Relaxed crystal structures

Tm3Os (Pnma), relaxed in r2SCAN:
{"group": "Pnma", "cell": {"a": 7.293, "b": 8.86, "c": 6.196}, "sites": [["Tm", "4c", 0.0406, 0.25, 0.1267], ["Tm", "8d", 0.1735, 0.0625, 0.6675], ["Os", "4c", 0.3827, 0.25, 0.9639]]}

Nb3Os (Pm-3n), relaxed in r2SCAN:
{"group": "Pm-3n", "cell": {"a": 5.147}, "sites": [["Nb", "6c", 0.25, 0, 0.5], ["Os", "2a", 0, 0, 0]]}

Ac3Os (P6322), relaxed in r2SCAN:
{"group": "P6_322", "cell": {"a": 7.269, "c": 7.01}, "sites": [["Ac", "6g", 0.3385, 0, 0], ["Os", "2c", "1/3", "2/3", 0.25]]}

Ac3Os (R-3c), relaxed in r2SCAN:
{"group": "R-3c", "cell": {"a": 7.309, "c": 21.033}, "sites": [["Ac", "18e", 0.6571, 0, 0.25], ["Os", "6b", 0, 0, 0]]}

Ac3Os (R-3), relaxed in r2SCAN:
{"group": "R-3", "cell": {"a": 7.468, "c": 20.96}, "sites": [["Ac", "18f", 0.3364, 0.3229, 0.0894], ["Os", "6c", 0, 0, 0.1656]]}

Ac3Os (Fddd), relaxed in r2SCAN:
{"group": "Fddd", "origin": 2, "cell": {"a": 8.423, "b": 12.241, "c": 25.98}, "sites": [["Ac", "16e", 0.862, 0.125, 0.125], ["Ac", "32h", 0.629, 0.3645, 0.0381], ["Os", "16g", 0.125, 0.125, 0.7079]]}

La3Os (R-3c), relaxed in r2SCAN:
{"group": "R-3c", "cell": {"a": 6.967, "c": 20.295}, "sites": [["La", "18e", 0.6611, 0, 0.25], ["Os", "6b", 0, 0, 0]]}

Th3Os (Cmcm), relaxed in r2SCAN:
{"group": "Cmcm", "cell": {"a": 3.812, "b": 11.863, "c": 9.98}, "sites": [["Th", "4c", 0, 0.4093, 0.25], ["Th", "8f", 0, 0.1377, 0.0579], ["Os", "4c", 0, 0.7167, 0.25]]}

Ac3Os (C2/m), relaxed in r2SCAN:
{"group": "C2/m", "cell": {"a": 7.527, "b": 13.027, "c": 7.259, "beta": 110.52}, "sites": [["Ac", "4i", 0.2311, 0, 0.2407], ["Ac", "8j", 0.2529, 0.3265, 0.236], ["Os", "4g", 0, 0.1662, 0]]}
